Relaxed structures from a DFT study of an adlayer of HCOO on Mo(321)

They can include metastable forms and reference structures, such as a clean host or a free molecule. Learned potentials proposed many of the starting structures, and made any amorphous part.

A slab (C12H12Mo66O24), relaxed in rev-vdW-DF2 with the first 30 atoms held:
114
Lattice="9.9571 0 0 -1.9914 11.1768 0 0 0 25" pbc="T T F"
Mo 0 0 6
Mo 7.966 1.863 6
Mo 5.974 3.726 6
Mo 3.983 5.588 6
Mo 1.991 7.451 6
Mo 0 9.314 6
Mo 2.987 0.532 6.841
Mo 0.996 2.395 6.841
Mo 8.961 4.258 6.841
Mo 6.97 6.121 6.841
Mo 4.978 7.983 6.841
Mo 2.987 9.846 6.841
Mo 5.974 1.065 7.683
Mo 3.983 2.927 7.683
Mo 1.991 4.79 7.683
Mo 0 6.653 7.683
Mo 7.966 8.516 7.683
Mo 5.974 10.379 7.683
Mo 8.961 1.597 8.525
Mo 6.97 3.46 8.525
Mo 4.978 5.322 8.525
Mo 2.987 7.185 8.525
Mo 0.996 9.048 8.525
Mo -0.996 10.911 8.525
Mo 3.983 0.266 9.366
Mo 1.991 2.129 9.366
Mo 0 3.992 9.366
Mo 7.966 5.854 9.366
Mo 5.974 7.717 9.366
Mo 3.983 9.58 9.366
Mo 6.98 0.798 10.211
Mo 4.983 2.664 10.169
Mo 2.995 4.519 10.212
Mo 1.012 6.39 10.184
Mo -0.981 8.252 10.191
Mo 6.974 10.114 10.176
Mo 0.059 1.296 11.041
Mo 8.004 3.179 11.068
Mo 6.006 5.047 11.056
Mo 4.012 6.899 11.081
Mo 2.046 8.776 11.098
Mo 0.057 10.604 11.074
Mo -0.99 5.561 11.848
Mo 4.99 0.005 11.913
Mo 2.997 1.838 11.947
Mo 1.062 3.734 11.868
Mo 6.993 7.442 11.872
Mo 5.005 9.301 11.908
Mo 7.989 0.484 12.693
Mo 5.956 2.388 12.712
Mo 4.054 4.132 12.743
Mo 1.974 6.021 12.745
Mo 0.02 7.856 12.684
Mo 7.958 9.792 12.676
Mo 9.056 2.931 13.434
Mo 1.042 1.084 13.452
Mo 7.024 4.809 13.598
Mo 5.064 6.59 13.595
Mo 3.119 8.706 13.757
Mo 1.12 10.452 13.751
Mo 0.004 5.286 14.333
Mo 7.984 7.223 14.256
Mo 4.115 11.077 14.303
O 3.01 6.606 14.446
Mo 5.934 8.981 14.416
Mo 3.966 1.574 14.457
O -1.084 10.401 14.484
Mo 1.873 3.566 14.588
O 0.922 8.509 14.61
O 8.013 1.371 14.71
O 6.455 3.116 14.693
O 4.486 4.899 14.672
C 7.685 2.645 15.102
C 3.21 5.287 15.083
C 7.718 10.069 15.195
O 0.72 1.946 15.412
O 7.622 5.533 15.616
O 5.366 7.321 15.599
O -0.323 7.084 15.738
C 0.64 7.905 15.736
O 7.618 8.831 15.71
H 7.375 10.892 15.841
O 1.134 11.144 15.755
O 5.508 1.07 15.916
O 3.241 2.793 16.013
O 3.097 8.921 16.058
H 7.912 2.873 16.151
O 0.694 4.517 16.177
H 3.153 5.471 16.169
O 5.054 10.004 16.157
H 1.319 7.979 16.578
C 0.464 1.806 16.738
C 4.012 9.461 16.708
C 5.39 7.067 16.918
C 0.62 10.819 16.928
C 7.693 5.363 16.954
C 5.874 1.101 17.217
O 9.54 1.106 17.189
C 3.723 3.299 17.194
H 4.806 3.502 17.18
O 0.022 9.776 17.161
H 6.971 1.024 17.35
H 1.157 2.395 17.363
C 0.928 5.064 17.411
O 4.911 6.086 17.436
O 7.531 4.314 17.533
H 7.957 6.308 17.472
H 5.923 7.864 17.479
O 1.569 6.066 17.608
H 2.795 0.409 17.705
H 3.941 9.51 17.81
O 5.088 1.193 18.133
O 2.985 3.537 18.116
H 0.424 4.486 18.207

A slab (C12H12Mo66O24), relaxed in rev-vdW-DF2 with the first 30 atoms held:
114
Lattice="9.9571 0 0 -1.9914 11.1768 0 0 0 25" pbc="T T F"
Mo 0 0 6
Mo 7.966 1.863 6
Mo 5.974 3.726 6
Mo 3.983 5.588 6
Mo 1.991 7.451 6
Mo 0 9.314 6
Mo 2.987 0.532 6.841
Mo 0.996 2.395 6.841
Mo 8.961 4.258 6.841
Mo 6.97 6.121 6.841
Mo 4.978 7.983 6.841
Mo 2.987 9.846 6.841
Mo 5.974 1.065 7.683
Mo 3.983 2.927 7.683
Mo 1.991 4.79 7.683
Mo 0 6.653 7.683
Mo 7.966 8.516 7.683
Mo 5.974 10.379 7.683
Mo 8.961 1.597 8.525
Mo 6.97 3.46 8.525
Mo 4.978 5.322 8.525
Mo 2.987 7.185 8.525
Mo 0.996 9.048 8.525
Mo -0.996 10.911 8.525
Mo 3.983 0.266 9.366
Mo 1.991 2.129 9.366
Mo 0 3.992 9.366
Mo 7.966 5.854 9.366
Mo 5.974 7.717 9.366
Mo 3.983 9.58 9.366
Mo 6.98 0.814 10.22
Mo 4.987 2.678 10.219
Mo 2.998 4.54 10.22
Mo 1.005 6.403 10.219
Mo -0.986 8.265 10.22
Mo 6.979 10.129 10.219
Mo 0.03 1.31 11.055
Mo 7.994 3.174 11.05
Mo 6.005 5.036 11.055
Mo 4.011 6.9 11.051
Mo 2.021 8.761 11.055
Mo 0.029 10.625 11.051
Mo 5.023 0.007 11.87
Mo 3.032 1.869 11.871
Mo 1.04 3.733 11.869
Mo -0.951 5.595 11.871
Mo 7.015 7.458 11.87
Mo 5.023 9.32 11.871
Mo 7.979 0.474 12.828
Mo 5.989 2.337 12.82
Mo 3.995 4.199 12.828
Mo 2.005 6.063 12.82
Mo 0.013 7.925 12.828
Mo 7.98 9.789 12.82
Mo 1.057 1.111 13.475
Mo 9.029 2.984 13.456
Mo 7.031 4.836 13.475
Mo 5.046 6.709 13.456
Mo 3.048 8.562 13.475
Mo 1.064 10.435 13.456
Mo 3.955 1.478 14.39
Mo 1.948 3.303 14.387
Mo -0.028 5.204 14.39
Mo 7.922 7.029 14.387
Mo 5.947 8.929 14.39
Mo 3.939 10.754 14.387
O 7.796 0.627 14.995
O 5.828 2.471 14.977
O 3.813 4.352 14.995
O 1.845 6.196 14.977
O -0.17 8.078 14.995
O 7.819 9.922 14.977
O 0.68 0.714 15.534
O 8.635 2.602 15.485
O 6.655 4.439 15.534
O 4.653 6.327 15.485
O 2.672 8.165 15.534
O 0.67 10.053 15.485
C 8.078 1.541 15.848
C 4.094 5.267 15.848
C 0.112 8.992 15.848
C 6.131 3.354 15.866
C 2.149 7.08 15.867
C -1.835 10.806 15.866
O 4.857 0.333 16.045
O 2.864 2.16 16.039
O 0.874 4.059 16.045
O 8.839 5.886 16.038
O 6.848 7.784 16.045
O 4.855 9.611 16.038
H 7.844 1.361 16.907
H 5.892 3.127 16.912
H 3.861 5.087 16.907
H 1.909 6.854 16.912
H -0.123 8.813 16.906
H 7.882 10.58 16.912
H 0.585 2.303 17.059
C 0.331 3.373 17.079
H 6.559 6.028 17.059
C 6.304 7.098 17.08
H 2.577 9.754 17.059
C 2.322 10.824 17.08
C 3.093 2.453 17.346
C -0.89 6.179 17.345
C 5.084 9.904 17.345
O 4.035 3.09 17.767
O 0.051 6.816 17.767
O 6.026 10.541 17.767
O 3.653 0.155 17.958
H 2.28 2.111 18.002
O -0.329 3.882 17.958
H 8.254 5.836 18.001
O 5.644 7.606 17.958
H 4.271 9.561 18.001

A slab (C12H12Mo66O24), relaxed in rev-vdW-DF2 with the first 30 atoms held:
114
Lattice="9.9571 0 0 -1.9914 11.1768 0 0 0 25" pbc="T T F"
Mo 0 0 6
Mo 7.966 1.863 6
Mo 5.974 3.726 6
Mo 3.983 5.588 6
Mo 1.991 7.451 6
Mo 0 9.314 6
Mo 2.987 0.532 6.841
Mo 0.996 2.395 6.841
Mo 8.961 4.258 6.841
Mo 6.97 6.121 6.841
Mo 4.978 7.983 6.841
Mo 2.987 9.846 6.841
Mo 5.974 1.065 7.683
Mo 3.983 2.927 7.683
Mo 1.991 4.79 7.683
Mo 0 6.653 7.683
Mo 7.966 8.516 7.683
Mo 5.974 10.379 7.683
Mo 8.961 1.597 8.525
Mo 6.97 3.46 8.525
Mo 4.978 5.322 8.525
Mo 2.987 7.185 8.525
Mo 0.996 9.048 8.525
Mo -0.996 10.911 8.525
Mo 3.983 0.266 9.366
Mo 1.991 2.129 9.366
Mo 0 3.992 9.366
Mo 7.966 5.854 9.366
Mo 5.974 7.717 9.366
Mo 3.983 9.58 9.366
Mo 0.993 6.389 10.149
Mo 6.979 0.804 10.226
Mo 4.993 2.648 10.185
Mo 3.017 4.506 10.188
Mo -0.999 8.267 10.189
Mo 6.96 10.116 10.197
Mo 0.044 1.291 11.067
Mo 8.018 3.181 11.077
Mo 6.042 5.049 11.101
Mo 4.032 6.916 11.057
Mo 2.034 8.768 11.065
Mo 0.038 10.628 11.059
Mo 2.995 1.863 11.935
Mo 1.074 3.712 11.851
Mo -0.946 5.609 11.873
Mo 6.991 7.437 11.931
Mo 4.994 9.293 11.901
Mo 2.991 11.14 11.922
Mo 2.048 6.029 12.602
Mo 0.004 7.921 12.627
Mo 4.066 4.178 12.737
Mo 7.919 9.819 12.724
Mo 7.926 0.514 12.776
Mo 5.942 2.404 12.75
Mo 9.064 3.014 13.422
Mo 1.008 1.042 13.499
Mo 5.043 6.676 13.533
Mo 1.091 10.48 13.609
Mo 7.191 4.746 13.711
Mo 2.971 8.446 13.759
Mo 0.244 5.498 14.277
Mo 4.015 10.944 14.306
Mo 3.967 1.591 14.441
Mo 8.05 7.307 14.414
O 0.925 8.554 14.421
Mo 5.812 8.983 14.46
Mo 1.839 3.421 14.593
O 4.295 5.063 14.594
O 2.343 6.39 14.636
O -1.289 10.42 14.601
O 8.07 1.62 14.695
O 6.318 3.166 14.761
C 7.581 2.803 15.146
C 3.012 5.224 15.12
C -0.1 8.211 15.303
C 7.519 10.123 15.295
O 0.749 1.842 15.485
O 5.161 7.332 15.57
O 7.317 5.714 15.657
O -0.24 6.948 15.697
O 1.133 11.154 15.664
O 7.404 8.87 15.819
O 5.546 1.033 15.875
H 7.164 10.939 15.943
O 3.249 2.748 16.032
O 2.845 8.747 16.022
O 0.633 4.436 16.116
H -0.245 8.968 16.086
H 7.833 3.055 16.181
H 3.061 5.32 16.215
O 4.768 9.903 16.185
C 3.703 9.342 16.694
C 0.409 1.789 16.798
C 5.203 7.053 16.886
C 0.736 11.085 16.939
C 7.583 5.523 16.966
C 6.019 1.106 17.149
H 7.118 1.006 17.204
O 9.385 1.221 17.225
C 3.735 3.281 17.202
H 4.811 3.512 17.169
H 1.141 2.313 17.438
C 0.859 4.977 17.365
O 4.752 6.055 17.395
O -0.072 10.285 17.375
O 7.514 4.463 17.544
H 7.877 6.469 17.465
H 5.709 7.859 17.457
H 3.234 0.654 17.578
O 1.404 6.028 17.572
H 3.575 9.432 17.787
O 5.307 1.264 18.113
O 3.003 3.496 18.133
H 0.425 4.333 18.152

A slab (C12H12Mo66O24), relaxed in rev-vdW-DF2 with the first 30 atoms held:
114
Lattice="9.9571 0 0 -1.9914 11.1768 0 0 0 25" pbc="T T F"
Mo 0 0 6
Mo 7.966 1.863 6
Mo 5.974 3.726 6
Mo 3.983 5.588 6
Mo 1.991 7.451 6
Mo 0 9.314 6
Mo 2.987 0.532 6.841
Mo 0.996 2.395 6.841
Mo 8.961 4.258 6.841
Mo 6.97 6.121 6.841
Mo 4.978 7.983 6.841
Mo 2.987 9.846 6.841
Mo 5.974 1.065 7.683
Mo 3.983 2.927 7.683
Mo 1.991 4.79 7.683
Mo 0 6.653 7.683
Mo 7.966 8.516 7.683
Mo 5.974 10.379 7.683
Mo 8.961 1.597 8.525
Mo 6.97 3.46 8.525
Mo 4.978 5.322 8.525
Mo 2.987 7.185 8.525
Mo 0.996 9.048 8.525
Mo -0.996 10.911 8.525
Mo 3.983 0.266 9.366
Mo 1.991 2.129 9.366
Mo 0 3.992 9.366
Mo 7.966 5.854 9.366
Mo 5.974 7.717 9.366
Mo 3.983 9.58 9.366
Mo 6.979 0.816 10.224
Mo 4.988 2.678 10.223
Mo 2.999 4.54 10.222
Mo 1.004 6.403 10.217
Mo -0.986 8.267 10.22
Mo 6.978 10.131 10.221
Mo 4.01 6.9 11.049
Mo 0.027 10.626 11.049
Mo 0.03 1.311 11.056
Mo 7.994 3.173 11.052
Mo 6.005 5.035 11.055
Mo 2.023 8.761 11.052
Mo 5.023 0.005 11.867
Mo 3.03 1.87 11.87
Mo 1.04 3.735 11.863
Mo -0.953 5.594 11.869
Mo 7.014 7.461 11.868
Mo 5.024 9.325 11.874
Mo 7.976 0.476 12.834
Mo 5.98 2.332 12.838
Mo 4.003 4.202 12.833
Mo 2.003 6.061 12.819
Mo 0.011 7.92 12.823
Mo 7.98 9.797 12.826
Mo 5.051 6.716 13.449
Mo 1.059 10.421 13.448
Mo 1.065 1.119 13.479
Mo 9.03 2.978 13.459
Mo 7.034 4.836 13.469
Mo 3.047 8.561 13.474
Mo 3.955 1.448 14.386
Mo 1.965 3.321 14.388
Mo -0.034 5.186 14.391
Mo 7.917 7.038 14.384
Mo 5.957 8.937 14.393
Mo 3.933 10.753 14.396
O 7.789 0.631 15.004
O 5.809 2.481 15.027
O 3.821 4.392 15.004
O 1.834 6.195 14.976
O -0.182 8.063 14.988
O 7.823 9.955 14.988
O 0.71 0.739 15.543
O 8.641 2.603 15.489
O 6.657 4.462 15.534
O 4.67 6.368 15.483
O 2.668 8.16 15.527
O 0.656 10.036 15.471
C 0.096 8.979 15.841
C 8.081 1.546 15.855
C 6.121 3.39 15.88
C 4.1 5.316 15.852
C 2.139 7.078 15.864
C -1.819 10.837 15.876
O 2.925 2.238 16.024
O 0.849 4.037 16
O 8.829 5.881 16.024
O 4.854 9.609 16.037
O 4.823 0.297 16.062
O 6.866 7.806 16.052
H 7.855 1.367 16.915
H 5.922 3.196 16.945
H 3.835 5.16 16.907
H 1.898 6.854 16.91
H -0.14 8.804 16.899
H 7.903 10.614 16.923
H 2.559 9.691 17.041
C 0.425 3.384 17.116
H 6.57 6.053 17.066
C 6.321 7.124 17.087
C 2.266 10.751 17.077
H 0.843 2.37 17.199
C 3.412 2.636 17.22
C -0.893 6.149 17.337
C 5.077 9.916 17.342
H 4.311 2.076 17.511
O 0.047 6.786 17.761
O 6.015 10.559 17.761
O 3.56 0.047 17.944
O 2.916 3.502 17.909
O -0.342 3.859 17.921
H 8.255 5.795 17.991
O 5.663 7.633 17.967
H 4.26 9.578 17.997

A slab (C13H13Mo66O26), relaxed in rev-vdW-DF2 with the first 30 atoms held:
118
Lattice="9.9571 0 0 -1.9914 11.1768 0 0 0 25" pbc="T T F"
Mo 0 0 6
Mo 7.966 1.863 6
Mo 5.974 3.726 6
Mo 3.983 5.588 6
Mo 1.991 7.451 6
Mo 0 9.314 6
Mo 2.987 0.532 6.841
Mo 0.996 2.395 6.841
Mo 8.961 4.258 6.841
Mo 6.97 6.121 6.841
Mo 4.978 7.983 6.841
Mo 2.987 9.846 6.841
Mo 5.974 1.065 7.683
Mo 3.983 2.927 7.683
Mo 1.991 4.79 7.683
Mo 0 6.653 7.683
Mo 7.966 8.516 7.683
Mo 5.974 10.379 7.683
Mo 8.961 1.597 8.525
Mo 6.97 3.46 8.525
Mo 4.978 5.322 8.525
Mo 2.987 7.185 8.525
Mo 0.996 9.048 8.525
Mo -0.996 10.911 8.525
Mo 3.983 0.266 9.366
Mo 1.991 2.129 9.366
Mo 0 3.992 9.366
Mo 7.966 5.854 9.366
Mo 5.974 7.717 9.366
Mo 3.983 9.58 9.366
Mo 1.002 6.39 10.141
Mo 6.976 0.796 10.221
Mo 4.989 2.65 10.192
Mo 3.007 4.494 10.203
Mo -0.984 8.272 10.184
Mo 6.966 10.127 10.191
Mo 0.032 1.31 11.082
Mo 8.025 3.2 11.075
Mo 6.026 5.045 11.078
Mo 4.031 6.918 11.07
Mo 2.032 8.769 11.083
Mo 0.056 10.644 11.062
Mo 6.98 7.449 11.849
Mo 1.057 3.722 11.868
Mo -0.96 5.608 11.851
Mo 4.954 9.349 11.941
Mo 2.979 1.841 11.999
Mo 2.976 11.145 11.978
Mo 5.951 2.332 12.647
Mo 1.976 6.048 12.605
Mo 0.004 7.974 12.608
Mo 4 4.22 12.737
Mo 7.931 9.823 12.666
Mo 7.927 0.551 12.791
Mo 5.052 6.753 13.442
Mo 1.005 1.062 13.46
Mo 9.006 3.063 13.479
Mo 7.116 4.811 13.663
Mo 2.823 8.364 13.694
Mo 1.174 10.353 13.744
Mo 0.142 5.491 14.313
Mo 8.015 7.234 14.271
Mo 6.008 9.123 14.385
O -0.967 10.345 14.404
Mo 3.896 10.884 14.53
Mo 4.206 1.855 14.609
O 6.054 3.151 14.606
Mo 1.859 3.435 14.6
O 4.266 5.213 14.577
O 2.22 6.402 14.648
O 7.97 1.738 14.713
C 7.357 2.898 15.086
C 2.975 5.27 15.087
C 7.835 10.044 15.13
O 4.459 7.825 15.267
O 1.408 8.813 15.301
O 0.693 1.862 15.448
O 3.001 0.392 15.469
O 6.921 5.85 15.557
O 7.686 8.806 15.668
O -0.498 6.828 15.761
H 7.569 10.871 15.795
O 5.554 1.155 16.029
O 5.397 10.252 15.997
O 3.258 2.936 16.127
H 7.485 3.166 16.139
O 0.751 4.503 16.11
H 2.997 5.322 16.182
C 2.011 9.151 16.418
O 2.979 9.91 16.438
C 4.488 7.481 16.592
C 0.316 1.722 16.747
C 2.634 0.223 16.773
C 6.755 5.567 16.86
C -0.226 7.118 17.05
H 5.497 7.591 17.024
O 9.298 1.107 17.11
O -0.093 10.504 17.12
O 3.525 7.128 17.221
C 5.883 1.413 17.343
C 0.129 4.368 17.303
O 6.137 4.606 17.26
H 0.796 6.78 17.32
C 5.689 10.077 17.327
H 3.117 0.945 17.45
H 1.017 2.226 17.437
C 3.483 3.418 17.402
O 8.883 4.334 17.429
H 1.603 8.742 17.351
H 6.97 1.469 17.496
H 4.48 3.851 17.532
H 7.211 6.331 17.518
H 6.638 9.522 17.459
O -0.981 7.665 17.813
H 0.834 4.327 18.148
O 5.049 1.619 18.186
O 2.62 3.381 18.245
O 5.014 10.48 18.235

A slab (C13H13Mo66O26), relaxed in rev-vdW-DF2 with the first 30 atoms held:
118
Lattice="9.9571 0 0 -1.9914 11.1768 0 0 0 25" pbc="T T F"
Mo 0 0 6
Mo 7.966 1.863 6
Mo 5.974 3.726 6
Mo 3.983 5.588 6
Mo 1.991 7.451 6
Mo 0 9.314 6
Mo 2.987 0.532 6.841
Mo 0.996 2.395 6.841
Mo 8.961 4.258 6.841
Mo 6.97 6.121 6.841
Mo 4.978 7.983 6.841
Mo 2.987 9.846 6.841
Mo 5.974 1.065 7.683
Mo 3.983 2.927 7.683
Mo 1.991 4.79 7.683
Mo 0 6.653 7.683
Mo 7.966 8.516 7.683
Mo 5.974 10.379 7.683
Mo 8.961 1.597 8.525
Mo 6.97 3.46 8.525
Mo 4.978 5.322 8.525
Mo 2.987 7.185 8.525
Mo 0.996 9.048 8.525
Mo -0.996 10.911 8.525
Mo 3.983 0.266 9.366
Mo 1.991 2.129 9.366
Mo 0 3.992 9.366
Mo 7.966 5.854 9.366
Mo 5.974 7.717 9.366
Mo 3.983 9.58 9.366
Mo 1.003 6.39 10.142
Mo 6.976 0.797 10.221
Mo 4.988 2.65 10.193
Mo 3.007 4.494 10.205
Mo -0.984 8.273 10.182
Mo 6.966 10.128 10.191
Mo 0.032 1.311 11.082
Mo 8.024 3.202 11.076
Mo 6.025 5.044 11.076
Mo 4.03 6.917 11.07
Mo 2.031 8.768 11.084
Mo 0.056 10.645 11.062
Mo -0.96 5.609 11.847
Mo 6.979 7.453 11.845
Mo 1.056 3.724 11.87
Mo 4.952 9.351 11.94
Mo 2.98 1.84 11.998
Mo 2.975 11.146 11.979
Mo 5.95 2.333 12.65
Mo 1.972 6.044 12.61
Mo 0.004 7.975 12.607
Mo 4.003 4.223 12.74
Mo 7.937 9.826 12.665
Mo 7.93 0.555 12.788
Mo 5.053 6.753 13.435
Mo 1.01 1.063 13.46
Mo 9.005 3.067 13.48
Mo 7.119 4.81 13.665
Mo 2.823 8.362 13.686
Mo 1.177 10.351 13.757
Mo 0.13 5.491 14.321
Mo 8.023 7.235 14.262
Mo 6.017 9.146 14.379
O -0.962 10.344 14.407
Mo 3.895 10.887 14.528
Mo 4.199 1.85 14.615
O 6.052 3.152 14.609
Mo 1.869 3.434 14.6
O 4.265 5.22 14.582
O 2.221 6.41 14.648
O 7.974 1.745 14.718
C 7.357 2.905 15.089
C 2.973 5.281 15.094
C 7.834 10.046 15.13
O 4.488 7.838 15.244
O 1.423 8.811 15.307
O 0.705 1.857 15.447
O 3.006 0.376 15.495
O 6.921 5.846 15.563
O 7.69 8.799 15.676
O -0.53 6.817 15.78
H 7.586 10.868 15.807
O 5.554 1.162 16.03
O 5.41 10.282 15.993
O 3.258 2.935 16.129
H 7.486 3.174 16.141
O 0.751 4.483 16.073
H 2.988 5.341 16.189
C 2.071 9.117 16.411
O 3.017 9.905 16.41
C 4.574 7.491 16.572
C 0.331 1.732 16.748
C 2.64 0.194 16.79
C 6.781 5.565 16.862
C -0.278 7.296 17.009
H 5.592 7.658 16.964
O 9.326 1.1 17.122
O -0.05 10.443 17.14
O 3.655 7.089 17.228
C 5.879 1.432 17.342
C 0.151 4.411 17.29
O 6.165 4.618 17.294
H -0.935 8.145 17.264
H 1.741 8.632 17.337
C 5.684 10.117 17.321
H 1.023 2.258 17.43
C 3.484 3.429 17.405
O 8.907 4.347 17.417
H 3.082 0.939 17.47
H 6.966 1.507 17.494
H 4.471 3.889 17.52
H 7.249 6.328 17.519
H 6.637 9.573 17.465
O 0.579 6.855 17.742
H 0.869 4.406 18.118
O 5.043 1.634 18.183
O 5.003 10.513 18.228
O 2.63 3.367 18.253

A slab (C13H13Mo66O26), relaxed in rev-vdW-DF2 with the first 30 atoms held:
118
Lattice="9.9571 0 0 -1.9914 11.1768 0 0 0 25" pbc="T T F"
Mo 0 0 6
Mo 7.966 1.863 6
Mo 5.974 3.726 6
Mo 3.983 5.588 6
Mo 1.991 7.451 6
Mo 0 9.314 6
Mo 2.987 0.532 6.841
Mo 0.996 2.395 6.841
Mo 8.961 4.258 6.841
Mo 6.97 6.121 6.841
Mo 4.978 7.983 6.841
Mo 2.987 9.846 6.841
Mo 5.974 1.065 7.683
Mo 3.983 2.927 7.683
Mo 1.991 4.79 7.683
Mo 0 6.653 7.683
Mo 7.966 8.516 7.683
Mo 5.974 10.379 7.683
Mo 8.961 1.597 8.525
Mo 6.97 3.46 8.525
Mo 4.978 5.322 8.525
Mo 2.987 7.185 8.525
Mo 0.996 9.048 8.525
Mo -0.996 10.911 8.525
Mo 3.983 0.266 9.366
Mo 1.991 2.129 9.366
Mo 0 3.992 9.366
Mo 7.966 5.854 9.366
Mo 5.974 7.717 9.366
Mo 3.983 9.58 9.366
Mo 1.002 6.39 10.141
Mo 6.976 0.796 10.221
Mo 4.989 2.649 10.192
Mo 3.007 4.494 10.204
Mo -0.984 8.272 10.183
Mo 6.966 10.127 10.191
Mo 0.032 1.31 11.081
Mo 8.025 3.199 11.075
Mo 6.026 5.045 11.078
Mo 4.031 6.918 11.07
Mo 2.032 8.768 11.082
Mo 0.056 10.644 11.062
Mo 6.98 7.449 11.849
Mo 1.057 3.722 11.869
Mo -0.959 5.608 11.85
Mo 4.954 9.348 11.941
Mo 2.98 1.841 11.998
Mo 2.976 11.144 11.978
Mo 5.951 2.332 12.648
Mo 1.977 6.048 12.606
Mo 0.004 7.975 12.607
Mo 4.001 4.219 12.737
Mo 7.931 9.823 12.667
Mo 7.927 0.551 12.791
Mo 5.051 6.753 13.441
Mo 1.005 1.061 13.459
Mo 9.005 3.064 13.478
Mo 7.115 4.809 13.663
Mo 2.823 8.364 13.693
Mo 1.175 10.353 13.744
Mo 0.141 5.492 14.313
Mo 8.019 7.232 14.27
Mo 6.008 9.124 14.384
O -0.967 10.345 14.404
Mo 3.895 10.882 14.529
Mo 4.206 1.854 14.609
O 6.055 3.149 14.608
Mo 1.859 3.433 14.6
O 4.265 5.212 14.577
O 2.218 6.4 14.649
O 7.971 1.738 14.713
C 7.359 2.898 15.088
C 2.974 5.268 15.087
C 7.835 10.043 15.129
O 4.458 7.825 15.266
O 1.408 8.812 15.3
O 0.693 1.859 15.448
O 3.002 0.391 15.47
O 6.915 5.853 15.553
O 7.687 8.804 15.665
O -0.5 6.824 15.764
H 7.569 10.869 15.796
O 5.556 1.154 16.028
O 5.397 10.251 15.998
O 3.258 2.934 16.127
H 7.484 3.163 16.141
O 0.75 4.499 16.108
H 2.997 5.32 16.182
C 2.011 9.15 16.417
O 2.977 9.91 16.438
C 4.486 7.48 16.591
C 0.314 1.72 16.746
C 2.632 0.222 16.771
C 6.752 5.569 16.857
H 5.496 7.592 17.022
O 9.296 1.104 17.109
C -0.23 7.117 17.053
O -0.089 10.497 17.118
O 3.523 7.126 17.219
C 5.884 1.406 17.342
C 0.128 4.367 17.302
O 6.137 4.606 17.258
H 0.793 6.782 17.326
H 1.605 8.739 17.35
C 5.689 10.07 17.328
H 3.105 0.95 17.449
H 1.014 2.226 17.436
C 3.484 3.416 17.402
O 8.882 4.343 17.428
H 6.971 1.458 17.497
H 4.481 3.849 17.53
H 7.208 6.334 17.514
H 6.64 9.517 17.457
O -0.987 7.664 17.814
H 0.836 4.319 18.144
O 5.05 1.613 18.184
O 2.621 3.379 18.245
O 5.012 10.464 18.238

A slab (C14H14Mo66O28), relaxed in rev-vdW-DF2 with the first 30 atoms held:
122
Lattice="9.9571 0 0 -1.9914 11.1768 0 0 0 25" pbc="T T F"
Mo 0 0 6
Mo 7.966 1.863 6
Mo 5.974 3.726 6
Mo 3.983 5.588 6
Mo 1.991 7.451 6
Mo 0 9.314 6
Mo 2.987 0.532 6.841
Mo 0.996 2.395 6.841
Mo 8.961 4.258 6.841
Mo 6.97 6.121 6.841
Mo 4.978 7.983 6.841
Mo 2.987 9.846 6.841
Mo 5.974 1.065 7.683
Mo 3.983 2.927 7.683
Mo 1.991 4.79 7.683
Mo 0 6.653 7.683
Mo 7.966 8.516 7.683
Mo 5.974 10.379 7.683
Mo 8.961 1.597 8.525
Mo 6.97 3.46 8.525
Mo 4.978 5.322 8.525
Mo 2.987 7.185 8.525
Mo 0.996 9.048 8.525
Mo -0.996 10.911 8.525
Mo 3.983 0.266 9.366
Mo 1.991 2.129 9.366
Mo 0 3.992 9.366
Mo 7.966 5.854 9.366
Mo 5.974 7.717 9.366
Mo 3.983 9.58 9.366
Mo 6.977 0.808 10.203
Mo 4.985 2.668 10.179
Mo 2.978 4.532 10.192
Mo 1.003 6.396 10.204
Mo -0.99 8.256 10.179
Mo 6.961 10.121 10.192
Mo 5.991 5.01 11.036
Mo 0.016 10.598 11.036
Mo 0.022 1.311 11.08
Mo 8.004 3.184 11.064
Mo 4.005 6.9 11.08
Mo 2.029 8.773 11.064
Mo 3 1.852 11.905
Mo 1.084 3.771 11.86
Mo -0.983 5.561 11.922
Mo 6.983 7.44 11.905
Mo 5.067 9.359 11.859
Mo 3 11.149 11.922
Mo 7.979 0.491 12.734
Mo 5.927 2.285 12.682
Mo 2.005 6.079 12.734
Mo -0.047 7.873 12.682
Mo 3.99 4.136 12.814
Mo 7.973 9.725 12.814
Mo 1.119 1.079 13.469
Mo 9.169 3.035 13.498
Mo 6.93 4.754 13.546
Mo 5.102 6.668 13.469
Mo 3.195 8.624 13.498
Mo 0.956 10.343 13.546
Mo 3.872 1.499 14.411
Mo 7.855 7.088 14.411
O 6.567 2.999 14.536
Mo 1.828 3.487 14.547
O 0.594 8.587 14.536
Mo 5.811 9.076 14.547
Mo 6.003 0.014 14.607
Mo 0.028 5.601 14.607
O 7.75 1.056 14.769
O 3.338 4.846 14.759
O 1.775 6.643 14.769
O 7.321 10.434 14.759
C 7.725 2.418 14.997
C 4.571 4.323 14.964
O 5.516 5.306 15.008
C 1.751 8.005 14.997
C -1.403 9.911 14.964
O -0.457 10.894 15.009
O 0.323 2.129 15.123
O 4.306 7.718 15.123
O 8.053 5.075 15.422
O 2.08 10.663 15.42
H 4.677 3.606 15.782
H -1.296 9.194 15.782
O 5.396 1.433 16.019
O -0.577 7.022 16.019
O 2.812 2.353 16.061
H 7.846 2.607 16.074
O 6.795 7.942 16.06
H 1.872 8.194 16.074
O 1.095 4.585 16.182
O 5.079 10.175 16.182
C 0.061 1.873 16.503
C 4.045 7.463 16.503
C 7.743 4.702 16.736
C 1.769 10.29 16.735
H 6.66 4.654 16.9
H 0.686 10.245 16.898
O 0.251 0.808 16.995
H -0.293 2.796 16.994
O 4.233 6.397 16.995
H 3.695 8.387 16.995
C 5.862 10.722 17.15
C 1.878 5.134 17.15
C 5.42 1.84 17.313
H 2.803 4.56 17.335
C -0.554 7.428 17.313
H 6.787 10.149 17.334
C 2.58 2.087 17.368
C 6.563 7.676 17.367
O 8.604 4.396 17.519
O 2.629 9.984 17.518
O 5.349 3.02 17.597
O -0.624 8.608 17.597
O 7.58 0.548 17.757
H 1.918 2.824 17.85
O 1.605 6.137 17.756
H 5.901 8.414 17.849
H 5.465 1.028 18.044
O 3.046 1.151 17.965
H -0.511 6.616 18.044
O 7.028 6.74 17.965
